Relaxed structures: Fm-3m KF(100) on I4/mmm K2MgH4(001)

5 cells of KF(100) on 4 of K2MgH4(001), with [031] along [010]; the film is strained by −4.4% and −4.4% in the plane and +1.7% along its normal. The learned potential PET-MAD placed the film on the substrate, for up to three pairs of terminations. DFT then relaxed up to 6 Å on each side of the interface, with the rest of the substrate held and the rest of the film rigid, and the same atoms of each slab alone.

The interface (35 F, 48 H, 59 K and 12 Mg atoms), relaxed in r2SCAN+rVV10:
154
Lattice="7.9723 0 0 0 7.9723 0 0 0 50.4" pbc="T T F"
K 1.991 1.988 7.09
K 5.977 1.988 7.09
H 3.979 3.982 7.054
H 7.965 3.982 7.054
K 1.991 5.974 7.09
K 5.977 5.974 7.09
H 3.979 7.968 7.054
H 7.965 7.968 7.054
H 1.991 0.004 9.043
Mg 3.985 0 9.028
H 5.977 0.004 9.043
Mg 7.971 0 9.028
H 0.003 1.993 9.047
H 3.989 1.993 9.047
H 1.991 3.99 9.043
Mg 3.985 3.986 9.028
H 5.977 3.99 9.043
Mg 7.971 3.986 9.028
H 0.003 5.98 9.047
H 3.989 5.98 9.047
K 1.987 1.989 10.964
K 5.973 1.989 10.964
H 3.983 3.985 11.031
H 7.969 3.985 11.031
K 1.987 5.975 10.964
K 5.973 5.975 10.964
H 3.983 7.971 11.031
H 7.969 7.971 11.031
H 1.993 1.993 13.734
H 5.979 1.993 13.734
H 1.993 5.979 13.734
H 5.979 5.979 13.734
K 0 0 13.784
K 3.986 0 13.784
K 0 3.986 13.784
K 3.986 3.986 13.784
H 1.993 0 15.733
H 5.979 0 15.733
H 0 1.993 15.733
Mg 1.993 1.993 15.733
H 3.986 1.993 15.733
Mg 5.979 1.993 15.733
H 1.993 3.986 15.733
H 5.979 3.986 15.733
H 0 5.979 15.733
Mg 1.993 5.979 15.733
H 3.986 5.979 15.733
Mg 5.979 5.979 15.733
K 0 0 17.682
K 3.986 0 17.682
H 1.993 1.993 17.731
H 5.979 1.993 17.731
K 0 3.986 17.682
K 3.986 3.986 17.682
H 1.993 5.979 17.731
H 5.979 5.979 17.731
H 0.003 0.001 20.413
H 3.99 0.003 20.427
H 0.002 3.988 20.428
H 3.989 3.99 20.441
K 2.004 2.001 20.482
K 5.977 2.004 20.482
K 2.002 5.973 20.483
K 5.975 5.976 20.483
Mg 0.005 0.002 22.394
H 1.995 0.009 22.413
Mg 3.989 0.005 22.423
H 3.99 1.994 22.426
H 7.969 1.992 22.415
Mg 0.004 3.987 22.424
H 1.992 3.99 22.428
Mg 3.988 3.99 22.45
H 5.985 3.989 22.429
H 0.01 5.983 22.416
H 3.991 5.987 22.43
H 5.986 7.968 22.415
H 0.008 -0.001 24.375
H 3.99 0.011 24.414
K 5.948 1.881 24.363
K 1.887 2.033 24.37
H 3.982 3.992 24.426
H 7.971 3.981 24.417
K 6.094 5.946 24.362
K 2.036 6.095 24.369
K 0.075 7.947 27.133
F 5.715 0.843 27.165
K 3.342 1.522 27.245
F 0.954 2.306 27.151
F 7.185 5.616 27.189
F 2.408 7.071 27.177
K 6.51 3.238 27.254
K 1.644 4.678 27.263
K 4.788 6.388 27.29
F 4.077 3.952 27.518
K 5.684 0.788 29.916
F 3.283 1.529 29.927
K 0.903 2.338 29.92
F 6.497 3.17 29.929
F 1.651 4.737 29.933
K 7.243 5.571 29.923
F 4.854 6.377 29.941
K 2.452 7.122 29.918
F 0.081 7.943 29.921
K 4.073 3.95 30.018
F 5.667 0.763 32.625
K 3.275 1.56 32.625
F 0.884 2.357 32.625
K 6.464 3.155 32.625
F 4.073 3.952 32.625
K 1.681 4.749 32.625
F 7.262 5.546 32.625
K 4.87 6.344 32.625
F 2.478 7.141 32.625
K 0.086 7.938 32.625
K 5.667 0.763 35.308
F 3.275 1.56 35.308
K 0.884 2.357 35.308
F 6.464 3.155 35.308
K 4.073 3.952 35.308
F 1.681 4.749 35.308
K 7.262 5.546 35.308
F 4.87 6.344 35.308
K 2.478 7.141 35.308
F 0.086 7.938 35.308
F 5.667 0.763 37.991
K 3.275 1.56 37.991
F 0.884 2.357 37.991
K 6.464 3.155 37.991
F 4.073 3.952 37.991
K 1.681 4.749 37.991
F 7.262 5.546 37.991
K 4.87 6.344 37.991
F 2.478 7.141 37.991
K 0.086 7.938 37.991
K 5.675 0.77 40.678
F 3.283 1.569 40.683
K 0.892 2.365 40.678
F 6.472 3.163 40.683
K 4.081 3.959 40.678
F 1.689 4.757 40.683
K 7.27 5.554 40.678
F 4.878 6.352 40.683
K 2.486 7.148 40.678
F 0.094 7.946 40.683
F 5.666 0.764 43.348
F 0.883 2.358 43.348
F 4.072 3.953 43.348
F 7.261 5.547 43.348
F 2.477 7.142 43.348
K 3.275 1.561 43.369
K 6.464 3.155 43.369
K 1.681 4.75 43.369
K 4.87 6.344 43.369
K 0.086 7.939 43.369

The strained slab of Fm-3m KF(100) alone (35 F and 35 K atoms), relaxed in r2SCAN+rVV10:
70
Lattice="7.9723 0 0 0 7.9723 0 0 0 30.24" pbc="T T F"
F 5.668 0.763 7.081
K 3.277 1.56 7.058
F 0.885 2.357 7.081
K 6.466 3.155 7.058
F 4.073 3.952 7.081
K 1.683 4.749 7.058
F 7.262 5.546 7.081
K 4.872 6.344 7.058
F 2.479 7.141 7.081
K 0.088 7.938 7.058
F 3.276 1.56 9.748
F 6.465 3.155 9.748
F 1.682 4.749 9.748
F 4.871 6.344 9.748
F 0.087 7.938 9.748
K 5.669 0.763 9.754
K 0.886 2.357 9.754
K 4.075 3.952 9.754
K 7.264 5.546 9.754
K 2.48 7.141 9.754
F 5.67 0.762 12.438
K 3.278 1.559 12.438
F 0.886 2.356 12.438
K 6.467 3.154 12.438
F 4.075 3.951 12.438
K 1.683 4.748 12.438
F 7.264 5.545 12.438
K 4.872 6.342 12.438
F 2.481 7.14 12.438
K 0.089 7.937 12.438
K 5.67 0.762 15.121
F 3.278 1.559 15.121
K 0.886 2.356 15.121
F 6.467 3.154 15.121
K 4.075 3.951 15.121
F 1.683 4.748 15.121
K 7.264 5.545 15.121
F 4.872 6.342 15.121
K 2.481 7.14 15.121
F 0.089 7.937 15.121
F 5.67 0.762 17.804
K 3.278 1.559 17.804
F 0.886 2.356 17.804
K 6.467 3.154 17.804
F 4.075 3.951 17.804
K 1.683 4.748 17.804
F 7.264 5.545 17.804
K 4.872 6.342 17.804
F 2.481 7.14 17.804
K 0.089 7.937 17.804
K 5.678 0.769 20.492
F 3.286 1.567 20.496
K 0.895 2.364 20.492
F 6.475 3.162 20.496
K 4.083 3.958 20.492
F 1.691 4.756 20.496
K 7.272 5.553 20.492
F 4.88 6.351 20.496
K 2.489 7.147 20.492
F 0.097 7.945 20.496
F 5.669 0.763 23.161
K 3.278 1.56 23.182
F 0.885 2.357 23.161
K 6.467 3.154 23.182
F 4.074 3.952 23.161
K 1.683 4.749 23.182
F 7.263 5.546 23.161
K 4.872 6.343 23.182
F 2.48 7.141 23.161
K 0.089 7.938 23.182
